Relaxed surfaces of BC2TmCa (I4mm)

Miller indices refer to the conventional cell with roughly a = 3.6 Å, c = 11.2 Å. A slab's termination, or an adsorbate's site, needn't be the most stable one. Unless it was free, the lattice is the bulk crystal's, which may come from another functional.

A (110) slab with H added as an adsorbate (B3C6Ca3HTm3), relaxed in RPBE with the first 10 atoms held:
16
Lattice="5.1698 0 0 -2.5849 5.6159 0 0 0 20.4698" pbc="T T F"
Ca 2.585 1.756 6.226
C 0 1.63 6.274
B 0 0.158 6.35
Tm 0 3.865 6.621
C 2.585 4.318 6.612
C 2.585 1.244 8.985
Ca 0 1.333 8.985
Tm 2.585 3.627 8.985
C 0 3.909 8.985
B 0 5.416 8.985
Tm 0 3.86 11.313
C 2.585 4.188 11.366
Ca 2.582 1.648 11.602
B 2.584 5.601 11.697
C -0.002 1.504 11.823
H -0.001 1.818 12.903
